Relaxed structures: Ibam Ba2ZnBi2(010) on P3221 SiO2(01-11)

2 cells of Ba2ZnBi2(010) on 3 of SiO2(01-11), with [10-1] along [10-1-1]; the film is strained by +0.1% and −3.6% in the plane and +1.1% along its normal. The learned potential PET-MAD placed the film on the substrate, for up to three pairs of terminations. DFT then relaxed up to 6 Å on each side of the interface, with the rest of the substrate held and the rest of the film rigid, and the same atoms of each slab alone.

The interface (32 Ba, 32 Bi, 108 O, 54 Si and 16 Zn atoms), relaxed in r2SCAN+rVV10:
242
Lattice="7.311 6.8404 0 -7.311 6.8404 0 0 0 60.48" pbc="T T F"
O -1.329 5.478 6.874
O 3.545 5.478 6.874
O 1.108 12.318 6.874
O -3.066 3.472 7.673
O 1.808 3.472 7.673
O -0.629 10.313 7.673
Si -2.143 4.816 7.988
Si 2.731 4.816 7.988
Si 0.294 11.656 7.988
O -0.113 1.616 8.138
O -2.55 8.456 8.138
O 2.324 8.456 8.138
Si 1.31 2.265 8.559
Si -1.127 9.106 8.559
Si 3.747 9.106 8.559
O -5.008 7.83 8.687
O -0.134 7.83 8.687
O 4.74 7.83 8.687
O -3.228 5.864 8.777
O 1.646 5.864 8.777
Si -3.504 7.403 8.844
Si 1.37 7.403 8.844
Si 6.244 7.403 8.844
O -0.791 12.705 8.777
O -1.294 4.306 9.346
O 3.58 4.306 9.346
O 1.143 11.146 9.346
O 1.1 2.708 10.119
O -1.337 9.549 10.119
O 3.537 9.549 10.119
O -0.722 0.84 10.79
O -3.159 7.68 10.79
O 1.715 7.68 10.79
Si -1.28 4.703 10.877
Si 3.594 4.703 10.877
Si 1.157 11.543 10.877
O -5.162 5.973 11.161
O -0.288 5.973 11.161
O 4.586 5.973 11.161
Si 0.173 2.236 11.311
Si -2.264 9.077 11.311
Si 2.61 9.077 11.311
O -2.695 5.136 11.512
O 2.179 5.136 11.512
O -0.258 11.976 11.512
O -0.857 3.386 11.74
Si -3.714 6.329 11.732
Si 1.16 6.329 11.732
Si 6.034 6.329 11.732
O -3.294 10.226 11.74
O 1.58 10.226 11.74
O 1.107 1.922 12.567
O -1.33 8.762 12.567
O 3.544 8.762 12.567
O -3.767 6.646 13.307
O 1.107 6.646 13.307
O 5.981 6.646 13.307
Si 1.132 2.183 14.162
Si -1.305 9.024 14.162
Si 3.569 9.024 14.162
O -0.762 5.115 14.311
O 4.112 5.115 14.311
O 1.675 11.955 14.311
O -2.782 3.445 14.483
O 2.092 3.444 14.483
O -0.345 10.285 14.483
Si -4.701 6.402 14.598
Si 0.173 6.402 14.598
Si 5.047 6.402 14.598
O -0.345 2.519 14.713
O -2.782 9.36 14.713
O 2.092 9.36 14.713
O -5.636 7.689 14.885
O -0.762 7.689 14.885
O 4.112 7.689 14.885
Si -1.305 3.78 15.034
Si 3.569 3.78 15.034
Si 1.132 10.621 15.034
O -3.767 6.158 15.888
O 1.107 6.158 15.888
O 5.981 6.158 15.888
O -1.33 4.042 16.629
O 3.544 4.042 16.629
O 1.107 10.882 16.629
Si -3.742 6.419 17.484
Si 1.132 6.419 17.484
Si 6.006 6.419 17.484
O 1.675 2.51 17.632
O -0.762 9.351 17.632
O 4.112 9.351 17.632
O -0.345 0.84 17.805
O -2.782 7.68 17.805
O 2.092 7.68 17.805
Si -2.264 3.797 17.92
Si 2.61 3.797 17.92
Si 0.173 10.638 17.92
O -5.219 6.755 18.035
O -0.345 6.755 18.035
O 4.529 6.755 18.035
O -3.199 5.085 18.207
O 1.675 5.085 18.207
O -0.762 11.925 18.207
Si 1.132 1.176 18.355
Si -1.305 8.016 18.355
Si 3.569 8.016 18.355
O -1.33 3.553 19.21
O 3.544 3.553 19.21
O 1.107 10.393 19.21
O 1.107 1.437 19.951
O -1.33 8.277 19.951
O 3.544 8.277 19.951
Si -1.301 3.802 20.815
Si 3.547 3.808 20.809
Si 1.135 10.685 20.802
O 1.64 6.75 20.894
O 6.452 6.752 20.865
O -3.107 6.735 20.987
O -5.188 5.089 21.093
O -0.365 5.081 21.126
O 4.5 5.064 21.141
Si 0.127 1.148 21.191
Si 2.566 8.038 21.226
O -2.791 4.116 21.336
O 2.064 4.152 21.328
Si -2.227 8.058 21.279
O -0.341 11.034 21.348
O -0.736 2.467 21.524
O -3.216 9.312 21.522
O 1.644 9.335 21.512
Si -3.712 5.402 21.671
Si 1.119 5.425 21.661
Si -1.335 12.271 21.67
O -6.238 7.569 22.423
O 3.39 7.773 22.577
O -1.294 7.945 22.609
O -3.726 5.687 23.248
O 1.112 5.719 23.248
O 5.973 5.717 23.256
O 2.248 2.425 23.993
Si -6.07 7.999 23.954
O -0.713 4.073 24.151
Si -1.226 8.095 24.222
Si 3.61 8.071 24.15
O 4.164 4.164 24.325
O 4.68 9.249 24.28
O 1.701 11.069 24.36
Si 0.207 5.338 24.546
O -0.178 1.498 24.641
Si -4.509 5.433 24.638
Si 5.116 5.463 24.618
O -0.221 9.278 24.74
O 4.095 6.707 24.841
O -2.685 8.47 24.838
O -0.696 6.707 24.876
O -5.469 6.777 24.851
Si -3.8 9.665 24.925
O 2.228 8.495 24.954
Si -1.217 2.776 25.081
Si 1.253 9.794 25.23
O -3.582 5.146 25.862
O 1.038 5.107 25.889
O -1.29 12.103 25.909
Ba -7.095 6.993 27.063
Bi 2.029 3.089 27.216
Ba 0.907 7.067 27.337
Ba -2.521 4.047 27.696
Bi 1.258 10.518 27.965
Ba -2.105 10.895 28
Bi -3.244 7.554 28.112
Bi 4.273 7.316 28.335
Zn -4.674 5.836 29.644
Zn 2.705 8.966 29.739
Zn 2.847 5.654 29.9
Zn -4.444 9.075 29.971
Bi -6.327 7.427 31.197
Bi -3.189 4.011 31.348
Bi 1.012 7.28 31.262
Bi 4.23 3.967 31.612
Ba 0.59 10.773 31.748
Ba 0.544 3.939 31.907
Ba -2.483 7.329 31.862
Ba 4.824 7.452 31.852
Ba -3.163 3.935 35.103
Ba 4.148 3.935 35.103
Ba -6.171 7.366 35.098
Ba 1.14 7.366 35.098
Bi 0.508 3.952 35.424
Bi -2.532 7.349 35.43
Bi 4.779 7.349 35.43
Bi 0.508 10.793 35.424
Zn -1.007 2.227 37.072
Zn -1.008 5.647 37.081
Zn -1.007 9.067 37.072
Zn -1.008 12.487 37.081
Bi 0.513 0.53 38.721
Bi -2.528 3.927 38.722
Bi 0.513 7.37 38.721
Bi -2.528 10.768 38.722
Ba 1.143 3.943 39.049
Ba -3.161 7.355 39.048
Ba 4.15 7.355 39.048
Ba 1.143 10.784 39.049
Ba 0.493 0.514 42.374
Ba -2.516 3.946 42.368
Ba 0.493 7.355 42.374
Ba -2.516 10.786 42.368
Bi 1.124 3.929 42.701
Bi -3.148 7.373 42.695
Bi 4.164 7.373 42.695
Bi 1.124 10.769 42.701
Zn -4.662 5.647 44.342
Zn 2.649 5.647 44.342
Zn -4.663 9.067 44.352
Zn 2.648 9.067 44.352
Bi -3.142 3.95 45.992
Bi 4.169 3.95 45.992
Bi -6.184 7.348 45.993
Bi 1.127 7.347 45.993
Ba 0.495 3.934 46.319
Ba -2.512 7.364 46.319
Ba 4.799 7.364 46.319
Ba 0.494 10.775 46.319
Ba -3.163 3.935 49.644
Ba 4.148 3.935 49.644
Ba -6.171 7.366 49.639
Ba 1.14 7.366 49.639
Bi 0.523 3.941 49.997
Bi -2.543 7.359 49.999
Bi 4.768 7.359 49.999
Bi 0.523 10.781 49.997
Zn -1.007 2.235 51.62
Zn -1.005 5.651 51.619
Zn -1.007 9.076 51.62
Zn -1.005 12.491 51.619
Bi 0.519 0.521 53.283
Bi -2.533 3.947 53.287
Bi 0.519 7.361 53.283
Bi -2.533 10.788 53.287
Ba 1.099 3.939 53.557
Ba -3.11 7.365 53.561
Ba 4.201 7.365 53.561
Ba 1.099 10.78 53.557

The strained slab of Ibam Ba2ZnBi2(010) alone (32 Ba, 32 Bi and 16 Zn atoms), relaxed in r2SCAN+rVV10:
80
Lattice="7.311 6.8404 0 -7.311 6.8404 0 0 0 40.32" pbc="T T F"
Ba 0.508 0.525 7.349
Ba -2.622 3.944 7.356
Ba 0.507 7.365 7.35
Ba -2.622 10.785 7.358
Bi 1.035 3.945 7.634
Bi -3.154 7.365 7.636
Bi 4.157 7.365 7.636
Bi 1.036 10.786 7.633
Zn -4.717 5.655 9.277
Zn 2.595 5.654 9.278
Zn -4.716 9.075 9.278
Zn 2.596 9.076 9.277
Bi -3.18 3.943 10.915
Bi 4.131 3.943 10.916
Bi -6.255 7.364 10.911
Bi 1.057 7.365 10.911
Ba 0.44 3.945 11.241
Ba -2.564 7.362 11.245
Ba 4.747 7.362 11.244
Ba 0.441 10.784 11.242
Ba -3.212 3.926 14.559
Ba 4.099 3.926 14.559
Ba -6.221 7.357 14.554
Ba 1.09 7.357 14.554
Bi 0.459 3.943 14.88
Bi -2.581 7.34 14.886
Bi 4.73 7.34 14.886
Bi 0.459 10.784 14.88
Zn -1.056 2.218 16.527
Zn -1.057 5.638 16.537
Zn -1.056 9.058 16.527
Zn -1.057 12.478 16.537
Bi 0.464 0.521 18.177
Bi -2.578 3.918 18.178
Bi 0.464 7.361 18.177
Bi -2.578 10.759 18.178
Ba 1.094 3.934 18.505
Ba -3.21 7.346 18.504
Ba 4.101 7.346 18.504
Ba 1.094 10.775 18.505
Ba 0.443 0.505 21.83
Ba -2.565 3.937 21.825
Ba 0.443 7.346 21.83
Ba -2.565 10.777 21.825
Bi 1.075 3.92 22.156
Bi -3.197 7.364 22.151
Bi 4.114 7.364 22.151
Bi 1.075 10.76 22.156
Zn -4.712 5.638 23.798
Zn 2.599 5.638 23.798
Zn -4.713 9.058 23.808
Zn 2.598 9.058 23.808
Bi -3.192 3.941 25.448
Bi 4.119 3.941 25.448
Bi -6.233 7.338 25.449
Bi 1.078 7.338 25.449
Ba 0.445 3.925 25.775
Ba -2.562 7.354 25.775
Ba 4.749 7.354 25.775
Ba 0.445 10.766 25.775
Ba -3.212 3.925 29.1
Ba 4.099 3.925 29.1
Ba -6.221 7.357 29.095
Ba 1.09 7.357 29.095
Bi 0.473 3.931 29.453
Bi -2.592 7.35 29.455
Bi 4.719 7.35 29.455
Bi 0.473 10.772 29.453
Zn -1.057 2.226 31.075
Zn -1.054 5.642 31.075
Zn -1.057 9.067 31.075
Zn -1.054 12.482 31.075
Bi 0.469 0.512 32.739
Bi -2.582 3.938 32.743
Bi 0.469 7.352 32.739
Bi -2.582 10.779 32.743
Ba 1.05 3.93 33.013
Ba -3.159 7.356 33.017
Ba 4.152 7.356 33.017
Ba 1.05 10.77 33.013
